Relaxed point defects in BaHfS2Se (Pnma)

Each is one defect in a periodic cell, named by the atoms that it adds and removes. Nearby atoms may have rearranged, and its site needn't be the most stable one. Unless it was free, the lattice is the bulk crystal's, which may come from another functional.

Ba in place of one Se atom (Ba13Hf12S24Se11, charge +2), loosely relaxed in r2SCAN:
60
Lattice="8.7469 3.917 0 -8.7469 7.834 0 0 -3.917 14.776" pbc="T T T"
S 5.707 4.761 0.122
S -3.147 8.988 0.083
Hf 1.531 0.921 0.861
Hf 1.499 8.864 0.861
Hf 1.694 4.903 1.173
Se -0.225 6.75 1.449
Se -0.201 3.007 1.508
Se -0.246 10.772 1.569
Ba -3.686 2.997 2.616
Ba -3.819 6.836 2.606
Ba 5.055 2.909 2.658
S 2.517 1.021 3.04
S -6.248 4.837 3.039
S 2.655 4.913 3.272
S -1.846 1 4.263
S -1.848 4.928 4.309
S -1.843 8.758 4.272
Ba -8.096 6.846 4.804
Ba 0.618 2.939 4.881
Ba 0.625 6.867 4.911
Se 4.072 2.912 5.831
Se -4.686 2.969 5.837
Se -4.683 6.853 5.838
Hf -2.966 0.989 6.384
Hf 5.873 0.951 6.448
Hf -2.898 4.926 6.47
S 1.521 0.971 7.337
S 7.227 2.918 7.287
S -1.546 2.958 7.33
S -7.262 4.908 7.438
S 1.485 4.878 7.429
S -1.514 6.854 7.407
Hf 2.859 2.926 8.301
Hf -5.88 6.853 8.322
Hf 2.861 6.858 8.35
Se 4.656 0.988 8.941
Se -4.126 4.9 8.997
Se 4.627 4.868 8.958
Ba -0.8 0.953 9.477
Ba -0.654 4.871 9.946
Ba -0.619 8.798 9.939
S 1.793 -0.846 10.534
S 1.806 2.849 10.523
S 1.844 6.819 10.523
S -2.481 6.796 11.688
S -2.195 -0.839 11.81
S -2.302 2.813 11.799
Ba 4.127 1.008 12.095
Ba -5.076 4.913 12.189
Ba 3.824 4.885 12.249
Ba 0.474 1.088 12.718
Se 0.229 -2.959 13.238
Se 0.183 4.839 13.242
Hf -1.504 6.818 13.903
Hf -1.648 -1.337 14.128
Hf -1.799 3.282 14.109
S 2.704 -0.811 14.561
S 2.785 2.818 14.612
S -2.708 0.949 14.748
S -5.823 2.902 14.709

Ba in place of one Se atom (Ba13Hf12S24Se11, charge +4), relaxed in r2SCAN:
60
Lattice="8.7469 3.917 0 -8.7469 7.834 0 0 -3.917 14.776" pbc="T T T"
S 5.706 4.732 0.075
S -3.124 9 0.054
Hf 1.519 0.931 0.891
Hf 1.514 8.84 0.896
Hf 1.679 4.909 1.196
Se -0.224 3.016 1.496
Se -0.24 6.761 1.451
Se -0.246 10.768 1.551
Ba 5.064 2.911 2.7
Ba -3.691 2.99 2.683
Ba -3.807 6.836 2.68
S 2.507 1.023 3.043
S -6.255 4.84 3.057
S 2.636 4.901 3.284
S -1.852 0.995 4.264
S -1.844 4.923 4.31
S -1.832 8.767 4.265
Ba 0.646 -0.983 4.827
Ba 0.607 2.934 4.9
Ba 0.617 6.866 4.936
Se 4.072 2.914 5.832
Se -4.689 2.967 5.846
Se -4.685 6.855 5.844
Hf 5.879 0.943 6.439
Hf -2.962 0.981 6.391
Hf -2.895 4.922 6.472
S 7.226 2.919 7.271
S -1.549 2.958 7.319
S 1.54 0.971 7.353
S -7.247 4.912 7.444
S 1.497 4.874 7.434
S -1.52 6.855 7.405
Hf 2.873 2.937 8.292
Hf -5.866 6.857 8.312
Hf 2.864 6.863 8.346
Se 4.673 0.987 8.924
Se -4.113 4.891 8.997
Se 4.634 4.875 8.96
Ba -0.809 0.958 9.442
Ba -0.638 4.861 9.911
Ba -0.611 8.805 9.901
S 1.802 -0.833 10.538
S 1.821 2.841 10.53
S 1.833 6.822 10.527
S -2.442 6.788 11.682
S -2.178 -0.818 11.816
S -2.279 2.796 11.809
Ba 4.147 1.02 12.031
Ba -5.097 4.917 12.127
Ba 3.795 4.888 12.182
Ba 0.54 1.069 12.676
Se 0.199 -2.911 13.241
Se 0.164 4.789 13.263
Hf -1.457 6.828 13.859
Hf -1.708 -1.298 14.133
Hf -1.832 3.241 14.115
S 2.686 -0.82 14.594
S 2.783 2.821 14.638
S -5.855 2.918 14.718
S -2.747 0.949 14.766

Ba in place of one Se atom (Ba13Hf12S24Se11, charge +3, atomic moments summing to 0.6 μB), relaxed in r2SCAN:
60
Lattice="8.7469 3.917 0 -8.7469 7.834 0 0 -3.917 14.776" pbc="T T T"
S 5.7 4.754 0.096
S -3.141 8.988 0.066
Hf 1.515 0.922 0.871
Hf 1.497 8.854 0.88
Hf 1.681 4.906 1.195
Se -0.213 3.007 1.517
Se -0.233 6.759 1.465
Se -0.25 10.768 1.575
Ba -3.688 2.989 2.635
Ba -3.809 6.838 2.636
Ba 5.061 2.912 2.664
S 2.51 1.02 3.035
S -6.25 4.841 3.047
S 2.644 4.904 3.286
S -1.851 0.996 4.265
S -1.846 4.921 4.31
S -1.835 8.768 4.264
Ba -8.096 6.848 4.813
Ba 0.613 2.932 4.889
Ba 0.619 6.872 4.921
Se 4.074 2.912 5.833
Se -4.685 2.968 5.838
Se -4.686 6.856 5.844
Hf 5.88 0.944 6.439
Hf -2.963 0.983 6.388
Hf -2.896 4.924 6.47
S 1.531 0.97 7.349
S 7.227 2.92 7.273
S -1.547 2.959 7.319
S -7.254 4.912 7.445
S 1.49 4.877 7.43
S -1.518 6.854 7.407
Hf 2.863 2.936 8.298
Hf -5.874 6.858 8.321
Hf 2.863 6.864 8.343
Se 4.666 0.989 8.924
Se -4.119 4.895 8.993
Se 4.629 4.873 8.955
Ba -0.816 0.957 9.454
Ba -0.646 4.863 9.941
Ba -0.613 8.8 9.932
S 1.792 -0.829 10.536
S 1.812 2.836 10.526
S 1.844 6.82 10.521
S -2.458 6.793 11.687
S -2.19 -0.83 11.806
S -2.299 2.802 11.797
Ba 4.141 1.013 12.064
Ba -5.083 4.921 12.153
Ba 3.812 4.88 12.214
Ba 0.506 1.087 12.707
Se 0.228 -2.937 13.229
Se 0.182 4.818 13.248
Hf -1.486 6.824 13.895
Hf -1.663 -1.328 14.126
Hf -1.801 3.267 14.107
S 2.688 -0.816 14.59
S 2.776 2.82 14.637
S -5.844 2.906 14.719
S -2.714 0.948 14.75

Hf in place of one S atom (Ba12Hf13S23Se12, charge +2, atomic moments summing to 1.2 μB), relaxed in r2SCAN:
60
Lattice="8.7469 3.917 0 -8.7469 7.834 0 0 -3.917 14.776" pbc="T T T"
S -2.895 4.884 0.027
S 5.838 4.892 0.024
S 2.846 6.851 0.01
S -2.884 8.814 0.036
S 2.857 2.901 0.079
S -5.895 6.892 0.079
Hf 1.454 0.973 0.942
Hf 1.481 4.894 0.943
Hf 1.477 8.792 0.942
Se -0.293 2.934 1.589
Se -0.291 6.851 1.586
Se -0.292 10.779 1.591
Ba 5.044 2.976 2.534
Ba -3.718 6.823 2.525
Ba -3.76 2.944 2.581
S -6.243 4.895 3.106
S 2.516 4.901 3.105
S 2.532 0.972 3.369
S -1.832 1.007 4.333
S -1.862 4.92 4.337
S -1.95 8.775 4.271
Ba 0.481 3.053 4.784
Ba -8.315 6.744 4.799
Ba 0.63 6.862 4.787
Se 4.162 3.255 5.776
Se -4.61 6.508 5.78
Hf 3.125 0.967 5.898
Se -4.569 2.941 5.886
Hf 6.009 0.992 6.528
Hf -2.784 1.07 6.536
Hf -2.779 4.817 6.554
S -7.35 4.79 7.365
S 1.407 5.01 7.355
S -1.348 2.911 7.487
S 7.312 2.98 7.474
S -1.52 6.846 7.497
Hf 2.87 3.296 8.312
Hf -5.867 6.49 8.323
Hf 2.84 6.852 8.335
Se 4.196 0.981 8.546
Se -4.082 4.797 9.042
Se 4.662 4.974 9.032
Ba -0.656 4.914 10.037
Ba -0.638 8.795 10.014
Ba -0.722 0.968 10.062
S 1.801 -0.971 10.415
S 1.789 2.914 10.401
S 1.845 6.854 10.521
S -2.575 2.938 11.731
S 6.158 2.888 11.701
S -2.585 6.888 11.7
Ba 3.66 0.968 12.244
Ba -5.048 4.895 12.295
Ba 3.684 4.885 12.287
Se 0.244 0.954 13.235
Se 0.244 4.904 13.239
Se 0.264 -2.942 13.297
Hf -1.556 -0.976 13.886
Hf -1.513 2.941 13.883
Hf -1.549 6.855 13.878

Hf in place of one S atom (Ba12Hf13S23Se12, charge +4), relaxed in r2SCAN:
60
Lattice="8.7469 3.917 0 -8.7469 7.834 0 0 -3.917 14.776" pbc="T T T"
S 2.854 2.878 0.048
S -5.892 6.931 0.045
S 2.862 6.86 0.01
Hf 1.3 0.983 0.519
Hf 1.474 4.908 0.909
Hf 1.497 8.799 0.907
Se -0.257 2.891 1.558
Se -0.282 6.883 1.583
Se -0.25 10.824 1.57
Ba 5.102 3.104 2.338
Ba -3.63 6.73 2.356
Ba -3.75 2.956 2.562
S 2.527 4.867 3.068
S -6.237 4.952 3.085
S -1.836 0.982 4.304
S -1.823 4.943 4.306
S -2.575 8.835 4.387
Ba 0.501 3.014 4.76
Ba -8.39 6.696 4.774
Ba 0.739 6.834 4.789
Hf 3.643 0.975 5.292
Se -4.589 2.95 5.842
Se 4.026 3.366 5.782
Se -4.686 6.427 5.785
Hf -2.794 1.121 6.502
Hf -2.761 4.774 6.506
Hf 6.013 0.964 6.87
S 1.767 0.945 6.982
S -1.349 2.923 7.438
S 7.294 2.997 7.421
S -7.292 4.84 7.383
S 1.463 4.947 7.398
S -1.444 6.804 7.403
Hf 2.877 3.082 8.31
Hf -5.866 6.696 8.301
Hf 2.849 6.848 8.337
Se 4.573 0.974 8.989
Se -4.089 4.88 8.953
Se 4.65 4.896 8.959
Ba -0.696 0.969 10.027
Ba -0.608 4.907 10.003
Ba -0.608 8.802 9.951
S 1.827 -0.95 10.409
S 1.82 2.894 10.412
S 1.872 6.866 10.51
S -2.528 2.938 11.683
S 6.208 2.92 11.666
S -2.52 6.869 11.659
Ba 3.719 0.973 12.247
Ba -4.965 4.9 12.185
Ba 3.716 4.887 12.227
Se 0.231 -2.936 13.068
Se 0.28 0.967 13.209
Se 0.285 4.907 13.205
Hf -1.563 -0.921 13.842
Hf -1.453 2.945 13.816
Hf -1.543 6.795 13.824
S -2.875 0.975 14.743
S 5.879 0.993 14.707
S -2.865 4.896 14.766

Hf in place of one S atom (Ba12Hf13S23Se12, charge +6), loosely relaxed in r2SCAN:
60
Lattice="8.7469 3.917 0 -8.7469 7.834 0 0 -3.917 14.776" pbc="T T T"
S -5.904 6.927 0.01
S 2.829 3.044 0.067
S 2.899 6.811 0.121
Hf 1.269 4.967 0.463
Hf 1.398 0.999 0.718
Hf 1.506 8.822 0.936
Se -0.28 10.816 1.543
Se -0.234 3.049 1.555
Se -0.242 6.861 1.609
Ba 5.142 3.111 2.252
Ba -3.706 6.845 2.39
Ba -3.582 3.091 2.531
S 2.472 1.019 3.123
S -6.215 4.939 3.114
S -1.899 1.011 4.239
S -1.848 5.079 4.336
S -2.651 9.043 4.481
Ba 0.369 -1.052 4.731
Ba 0.331 3.034 4.773
Ba 0.784 6.874 4.85
Hf 3.533 1.232 5.194
Se 3.668 3.73 5.371
Se -4.638 3.082 5.795
Se -4.544 6.727 5.901
Hf -2.908 1.096 6.419
Hf -2.811 4.794 6.526
S 1.716 1.047 6.938
Hf -2.553 8.607 6.872
S 7.19 2.99 7.336
S -7.3 4.932 7.345
S -1.452 2.91 7.371
S 1.402 5.037 7.417
S -1.317 6.724 7.491
Hf 2.787 3.173 8.231
Hf -5.881 6.747 8.301
Hf 2.843 6.918 8.346
Se 4.555 1.095 8.78
Se 4.612 4.922 8.876
Se -4.105 4.932 8.964
Ba -0.749 1.004 9.879
Ba 8.202 1.033 10.044
Ba -0.601 4.916 10.054
S 1.823 2.91 10.347
S 1.841 -0.851 10.412
S 1.885 6.91 10.516
S 6.231 2.987 11.629
S -2.496 6.922 11.639
S -2.549 2.966 11.665
Ba 3.801 1.031 12.157
Ba 3.711 4.916 12.216
Ba -4.998 4.969 12.206
Se 0.226 1.052 13.01
Se 0.289 -2.861 13.174
Se 0.3 4.907 13.223
Hf -1.573 -0.933 13.816
Hf -1.558 3.047 13.822
Hf -1.462 6.87 13.78
S -2.874 1.027 14.72
S 5.9 1.055 14.701
S -2.869 4.961 14.743

Hf in place of one S atom (Ba12Hf13S23Se12, charge +3, atomic moments summing to 0.7 μB), loosely relaxed in r2SCAN:
60
Lattice="8.7469 3.917 0 -8.7469 7.834 0 0 -3.917 14.776" pbc="T T T"
S -2.901 4.888 0.025
S 5.84 4.895 0.018
S 2.84 6.851 0.008
S -2.879 8.817 0.037
S 2.853 2.911 0.08
S -5.906 6.891 0.079
Hf 1.441 0.983 0.903
Hf 1.474 4.899 0.947
Hf 1.466 8.784 0.929
Se -0.299 2.938 1.59
Se -0.299 6.851 1.591
Se -0.295 10.789 1.584
Ba 5.056 2.991 2.499
Ba -3.737 6.835 2.493
Ba -3.767 2.953 2.56
S -6.242 4.894 3.092
S 2.523 4.907 3.11
S 2.56 1.007 3.334
S -1.825 1.03 4.327
S -1.911 4.961 4.349
S -1.949 8.781 4.278
Ba -8.279 6.778 4.721
Ba 0.483 3.068 4.757
Ba 0.648 6.872 4.774
Hf 3.235 0.997 5.793
Se 4.181 3.306 5.764
Se -4.796 6.447 5.831
Se -4.568 2.944 5.909
Hf -2.754 1.089 6.529
Hf 6.095 1.09 6.532
Hf -2.782 4.79 6.551
S -7.338 4.76 7.411
S 1.384 5.007 7.357
S -1.352 2.955 7.489
S 7.381 3.03 7.463
S -1.59 6.873 7.477
Hf 2.833 3.268 8.302
Se 4.119 0.937 8.448
Hf -5.806 6.362 8.42
Hf 2.823 6.788 8.364
Se 4.652 4.933 9.017
Se -4.05 4.723 9.095
Ba -0.743 0.968 10.108
Ba -0.651 4.919 10.071
Ba -0.631 8.791 10.05
S 1.832 -0.985 10.448
S 1.777 2.894 10.391
S 1.854 6.841 10.547
S -2.575 2.931 11.734
S 6.157 2.881 11.703
S -2.588 6.887 11.698
Ba 3.668 0.967 12.277
Ba -5.036 4.88 12.349
Ba 3.691 4.88 12.292
Se 0.245 0.956 13.243
Se 0.244 4.903 13.236
Se 0.26 -2.936 13.287
Hf -1.559 -0.968 13.891
Hf -1.512 2.939 13.888
Hf -1.551 6.855 13.876

Hf in place of one S atom (Ba12Hf13S23Se12, charge +5, atomic moments summing to 0.7 μB), loosely relaxed in r2SCAN:
60
Lattice="8.7469 3.917 0 -8.7469 7.834 0 0 -3.917 14.776" pbc="T T T"
S 2.849 3.048 0.06
S 2.895 6.807 0.105
Hf 1.275 4.954 0.454
Hf 1.436 0.997 0.759
Hf 1.5 8.816 0.927
Se -0.268 10.82 1.544
Se -0.222 3.044 1.558
Se -0.244 6.843 1.589
Ba 5.158 3.078 2.319
Ba -3.722 6.834 2.394
Ba -3.598 3.073 2.542
S 2.531 1.044 3.103
S -6.239 4.908 3.102
S -1.872 1.042 4.243
S -1.846 5.043 4.313
S -2.462 8.924 4.381
Ba 0.382 -1.032 4.733
Ba 0.388 3.058 4.783
Ba 0.623 6.95 4.876
Hf 3.569 1.164 5.276
Se 3.767 3.657 5.481
Se -4.644 3.062 5.791
Se -4.607 6.63 5.847
Hf -2.886 1.151 6.429
Hf -2.811 4.853 6.518
Hf -2.634 8.741 6.806
S 1.702 1.037 6.961
S 7.219 3.05 7.347
S -1.434 2.947 7.383
S -7.312 4.943 7.359
S 1.408 5.032 7.389
S -1.404 6.774 7.465
Hf 2.832 3.164 8.244
Hf -5.875 6.768 8.302
Hf 2.824 6.923 8.321
Se 4.548 1.085 8.854
Se 4.615 4.953 8.894
Se -4.117 4.932 8.962
Ba -0.738 1.019 9.875
Ba 8.166 1.024 9.998
Ba -0.619 4.93 10.013
S 1.82 -0.864 10.41
S 1.807 2.936 10.351
S 1.867 6.91 10.501
S 6.231 2.988 11.638
S -2.556 2.969 11.665
S -2.506 6.917 11.653
Ba 3.788 1.03 12.142
Ba 3.701 4.915 12.202
Ba -5.015 4.966 12.197
Se 0.221 1.044 13.009
Se 0.289 -2.867 13.183
Se 0.287 4.903 13.212
Hf -1.57 -0.954 13.822
Hf -1.564 3.046 13.822
Hf -1.461 6.875 13.787
S -2.876 1.013 14.716
S 5.894 1.043 14.718
S -2.872 4.958 14.746
S -5.903 2.992 14.767

Hf in place of one Se atom (Ba12Hf13S24Se11, charge +2), loosely relaxed in r2SCAN:
60
Lattice="8.7469 3.917 0 -8.7469 7.834 0 0 -3.917 14.776" pbc="T T T"
S -2.984 8.814 0.039
S 5.714 4.766 0.107
S -2.939 4.921 0.082
Hf 1.468 0.886 0.926
Hf 1.387 4.988 0.855
Hf 1.504 8.816 0.892
Se -0.299 6.871 1.545
Se -0.259 10.752 1.579
Se -0.235 2.893 1.708
Ba -3.832 2.932 2.589
Ba 5.051 2.94 2.621
Ba -3.767 6.846 2.567
S 2.559 1.021 3.036
S 2.49 4.846 2.984
S -6.258 4.89 3.081
S -1.847 1.005 4.297
S -1.866 4.909 4.28
S -1.827 8.808 4.285
Ba 0.641 -0.953 4.816
Ba 0.652 6.849 4.823
Ba 0.663 2.964 4.869
Se -4.669 2.965 5.837
Se 4.095 2.969 5.833
Se -4.654 6.905 5.815
Hf -2.911 1.009 6.432
Hf 5.901 1.027 6.449
Hf -2.862 4.928 6.448
S -1.516 3.006 7.341
S 1.548 1.003 7.374
S 7.252 2.968 7.355
S -7.227 4.942 7.412
S 1.502 4.92 7.426
S -1.495 6.88 7.365
Hf -5.804 6.891 8.202
Hf 2.879 2.992 8.339
Hf 2.873 6.881 8.326
Se 4.674 1.017 8.96
Se -4.106 4.939 8.968
Se 4.655 4.911 8.989
Ba -0.699 1.123 9.652
Ba -0.646 8.812 9.82
Ba -0.635 4.923 9.974
S 1.811 -0.828 10.534
S 1.848 2.912 10.524
S 1.843 6.913 10.504
S -2.456 2.876 11.724
S -2.497 6.906 11.689
S -1.751 -0.719 11.876
Ba 4.055 1.15 12.154
Ba -4.883 4.876 12.164
Ba 3.681 4.944 12.227
Hf 0.699 -0.642 12.725
Se 0.189 4.851 13.228
Se 0.233 -3.106 13.267
Hf -1.551 6.826 13.91
Hf -1.597 3.031 13.956
Hf -1.642 -1.042 14.351
S 2.603 -0.877 14.365
S 2.789 2.922 14.638
S -5.875 2.924 14.74

Hf in place of one Se atom (Ba12Hf13S24Se11, charge +4), relaxed in r2SCAN:
60
Lattice="8.7469 3.917 0 -8.7469 7.834 0 0 -3.917 14.776" pbc="T T T"
S 5.803 4.84 0.04
S -3.023 8.869 0.007
S -2.976 4.99 0.088
Hf 1.512 0.871 0.924
Hf 1.395 4.974 0.915
Hf 1.505 8.808 0.912
Se -0.322 6.856 1.538
Se -0.268 10.785 1.547
Se -0.225 2.875 1.702
Ba -3.77 6.861 2.644
Ba -3.864 2.941 2.706
Ba 5.076 2.976 2.666
S 2.57 1.046 3.02
S 2.475 4.844 3.012
S -6.284 4.9 3.094
S -1.858 1.02 4.301
S -1.869 4.904 4.277
S -1.832 8.824 4.27
Ba 0.625 -0.94 4.828
Ba 0.643 2.965 4.906
Ba 0.627 6.857 4.858
Se 4.08 2.967 5.832
Se -4.651 6.906 5.804
Se -4.683 2.97 5.854
Hf -2.926 1.002 6.436
Hf 5.894 1.037 6.437
Hf -2.856 4.915 6.452
S -1.525 2.99 7.346
S 7.247 2.976 7.347
S -1.505 6.883 7.346
S 1.55 0.99 7.385
S 1.503 4.916 7.435
S -7.217 4.96 7.418
Hf -5.777 6.889 8.154
Hf 2.877 2.989 8.335
Hf 2.881 6.874 8.319
Se 4.682 1.019 8.95
Se -4.092 4.936 8.956
Se 4.656 4.902 9.004
Ba -0.698 1.108 9.634
Ba -0.666 8.782 9.745
Ba -0.636 4.9 9.942
S 1.839 2.88 10.529
S 1.822 6.91 10.486
S 1.861 -0.823 10.561
S -2.472 6.908 11.678
S -2.45 2.841 11.754
S -1.689 -0.757 11.938
Ba 4.088 1.167 12.111
Ba -4.863 4.861 12.095
Ba 3.596 4.953 12.177
Hf 0.724 -0.833 12.668
Se 0.373 -3.228 13.174
Se 0.184 4.85 13.233
Hf -1.57 6.805 13.896
Hf -1.642 3.122 13.972
Hf -1.704 -0.884 14.418
S 2.579 -0.846 14.366
S 2.773 2.896 14.661
S -5.858 2.897 14.774

Hf in place of one Se atom (Ba12Hf13S24Se11, charge +6), loosely relaxed in r2SCAN:
60
Lattice="8.7469 3.917 0 -8.7469 7.834 0 0 -3.917 14.776" pbc="T T T"
S -5.788 6.845 0.042
S -3.025 8.914 0.014
S 5.727 4.636 0.125
S -2.999 5.258 0.213
Hf 1.49 0.791 0.846
Se -0.298 3.103 0.811
Hf 1.779 5.089 0.927
Hf 1.575 8.879 0.935
Se -0.094 6.76 1.398
Se -0.253 10.774 1.549
Ba 5.129 2.941 2.749
Ba -3.833 6.947 2.736
Ba -3.757 3.005 2.907
S 2.429 1.161 2.958
S -6.269 4.908 3.115
S 2.563 4.853 3.062
S -1.807 1.044 4.308
S -1.829 4.954 4.288
S -1.795 8.806 4.291
Ba 0.634 -0.925 4.856
Ba 0.634 6.877 4.899
Ba 0.624 2.986 4.951
Se 4.087 2.958 5.838
Se -4.667 6.906 5.848
Se -4.665 2.973 5.864
Hf -2.903 0.987 6.46
Hf 5.9 1.036 6.451
Hf -2.836 4.924 6.48
S 1.525 0.982 7.422
S -1.53 2.983 7.372
S 7.245 2.972 7.363
S 1.515 4.908 7.416
S -7.224 4.963 7.421
S -1.502 6.879 7.359
Hf -5.812 6.882 8.166
Hf 2.871 2.984 8.33
Hf 2.897 6.874 8.288
Se 4.663 1 8.951
Se -4.101 4.949 8.959
Se 4.666 4.895 8.997
Ba -0.712 1.082 9.69
Ba -0.683 8.763 9.721
Ba -0.626 4.889 9.915
S 1.82 6.891 10.422
S 1.825 2.883 10.521
S 1.649 -0.859 10.756
S -2.459 6.909 11.675
S -2.407 2.835 11.777
Ba 3.911 1.031 12.004
S -1.839 -0.811 12.119
Ba -4.844 4.859 12.051
Ba 3.55 4.986 12.067
Hf 0.561 -1.096 12.913
Se -8.184 4.323 12.993
Se 0.269 4.827 13.249
Hf -1.532 6.788 13.858
Hf -1.646 3.229 13.979
S 2.62 -0.844 14.337
Hf -2.565 -0.888 14.376
S 3.247 2.986 14.713

Hf in place of one Se atom (Ba12Hf13S24Se11, charge +3, atomic moments summing to 0.7 μB), loosely relaxed in r2SCAN:
60
Lattice="8.7469 3.917 0 -8.7469 7.834 0 0 -3.917 14.776" pbc="T T T"
S -2.975 8.819 0.011
S 5.759 4.781 0.066
S -2.96 4.96 0.09
Hf 1.484 0.88 0.922
Hf 1.39 5.001 0.865
Hf 1.505 8.815 0.902
Se -0.307 6.873 1.547
Se -0.264 10.762 1.57
Se -0.225 2.878 1.686
Ba -3.85 2.934 2.645
Ba 5.058 2.953 2.645
Ba -3.764 6.856 2.609
S 2.566 1.028 3.024
S 2.478 4.846 2.99
S -6.268 4.899 3.088
S -1.855 1.013 4.295
S -1.87 4.904 4.28
S -1.833 8.818 4.282
Ba 0.635 -0.947 4.826
Ba 0.641 6.851 4.836
Ba 0.657 2.965 4.879
Se -4.675 2.969 5.844
Se 4.088 2.968 5.831
Se -4.652 6.906 5.814
Hf -2.917 1.006 6.434
Hf 5.895 1.032 6.449
Hf -2.86 4.924 6.454
S -1.52 2.997 7.341
S 1.548 0.997 7.38
S 7.248 2.972 7.356
S 1.502 4.918 7.429
S -7.224 4.953 7.42
S -1.5 6.885 7.36
Hf -5.795 6.893 8.184
Hf 2.879 2.994 8.335
Hf 2.878 6.879 8.321
Se 4.674 1.017 8.961
Se -4.103 4.939 8.966
Se 4.656 4.908 8.991
Ba -0.698 1.123 9.652
Ba -0.653 8.8 9.799
Ba -0.635 4.913 9.962
S 1.848 2.905 10.523
S 1.836 6.909 10.492
S 1.834 -0.818 10.561
S -2.46 2.865 11.727
S -2.489 6.901 11.689
S -1.751 -0.733 11.898
Ba 4.059 1.154 12.133
Ba -4.886 4.867 12.137
Ba 3.642 4.952 12.196
Hf 0.689 -0.698 12.721
Se 0.31 -3.171 13.217
Se 0.204 4.85 13.225
Hf -1.596 3.035 13.947
Hf -1.554 6.803 13.902
Hf -1.689 -0.968 14.372
S 2.595 -0.871 14.379
S 2.797 2.921 14.653
S -5.867 2.909 14.762

Hf in place of one Se atom (Ba12Hf13S24Se11, charge +5, atomic moments summing to 0.5 μB), loosely relaxed in r2SCAN:
60
Lattice="8.7469 3.917 0 -8.7469 7.834 0 0 -3.917 14.776" pbc="T T T"
S -5.787 6.837 0.037
S -2.954 8.861 0.008
S 5.725 4.614 0.113
S -2.992 5.231 0.207
Hf 1.49 0.813 0.832
Hf 1.698 5.095 0.818
Se -0.311 3.043 0.906
Hf 1.566 8.89 0.93
Se -0.122 6.809 1.436
Se -0.255 10.755 1.547
Ba 5.089 2.933 2.715
Ba -3.821 6.94 2.714
Ba -3.813 2.973 2.882
S 2.428 1.125 2.97
S 2.513 4.82 2.982
S -6.261 4.919 3.115
S -1.82 1.036 4.3
S -1.848 4.942 4.282
S -1.808 8.814 4.301
Ba 0.632 -0.926 4.847
Ba 0.629 2.988 4.908
Ba 0.639 6.865 4.862
Se 4.093 2.966 5.831
Se -4.663 2.973 5.868
Se -4.667 6.91 5.856
Hf -2.893 0.99 6.462
Hf 5.898 1.036 6.465
Hf -2.837 4.93 6.482
S 1.526 0.988 7.41
S -1.521 2.99 7.367
S 7.247 2.971 7.376
S 1.512 4.914 7.404
S -7.233 4.971 7.431
S -1.494 6.887 7.365
Hf -5.817 6.891 8.187
Hf 2.873 2.991 8.323
Hf 2.884 6.88 8.297
Se 4.661 1.009 8.968
Se 4.663 4.903 8.988
Se -4.108 4.95 8.966
Ba -0.697 1.093 9.709
Ba -0.676 8.779 9.789
Ba -0.632 4.905 9.924
S 1.821 6.893 10.436
S 1.832 2.907 10.507
S 1.677 -0.835 10.755
S -2.413 2.839 11.748
S -2.481 6.898 11.677
Ba 3.899 1.04 12.034
S -1.837 -0.773 12.121
Ba -4.853 4.842 12.098
Ba 3.576 4.99 12.08
Hf 0.599 -0.944 12.955
Se -8.237 4.403 13.03
Se 0.306 4.825 13.227
Hf -1.497 6.77 13.847
Hf -1.578 3.158 13.949
Hf -2.526 -0.918 14.38
S 2.663 -0.942 14.401
S 3.238 2.984 14.675

Hf in place of one Ba atom (Ba11Hf13S24Se12, charge +2), loosely relaxed in r2SCAN:
60
Lattice="8.7469 3.917 0 -8.7469 7.834 0 0 -3.917 14.776" pbc="T T T"
S -2.872 4.911 0.119
S -2.856 8.798 0.111
S 6.087 4.882 0.409
Hf 1.545 0.865 0.847
Hf 1.514 4.927 0.892
Hf 1.603 8.818 0.865
Se -0.135 2.926 1.549
Se -0.139 6.903 1.485
Se -0.155 10.725 1.577
Ba -3.681 6.866 2.622
Ba 5.024 2.904 2.7
Ba -3.684 2.968 2.705
S 2.543 0.987 2.998
S -6.169 4.886 3.01
S 2.547 4.9 3.026
S -1.809 0.97 4.305
S -1.807 4.911 4.3
S -1.818 8.811 4.319
Ba 0.65 6.862 4.836
Ba 0.663 -0.98 4.884
Ba 0.661 2.948 4.869
Se -4.645 2.943 5.821
Se 4.088 2.951 5.816
Se -4.664 6.856 5.802
Hf -2.883 0.965 6.471
Hf 5.83 0.97 6.488
Hf -2.891 4.909 6.46
S 1.47 0.985 7.34
S 1.492 4.905 7.345
S -1.525 2.95 7.381
S 7.223 2.937 7.396
S -7.269 4.884 7.353
S -1.522 6.862 7.391
Hf 2.841 2.919 8.322
Hf -5.917 6.889 8.322
Hf 2.83 6.865 8.275
Se -4.139 4.918 8.949
Se 4.617 4.881 8.95
Se 4.604 0.971 8.967
Ba -0.677 4.886 9.834
Ba -0.678 0.984 9.858
Ba 8.038 0.991 9.887
S 1.685 -0.962 10.412
S 1.709 2.922 10.414
S 1.731 6.87 10.423
S -2.617 2.958 11.705
S 5.819 2.645 12.097
Ba 3.595 4.843 12.059
Ba -5.185 4.972 12.076
S -2.914 7.139 12.091
Se 0.193 0.997 13.134
Se 0.208 -2.935 13.241
Se 0.231 4.87 13.151
Hf 4.518 0.969 13.427
Hf -1.603 2.911 13.853
Hf -1.377 -0.816 13.984
Hf -1.401 6.683 13.978
S 3.027 -0.773 14.556
S 3.034 2.78 14.568
S -5.825 2.929 14.662
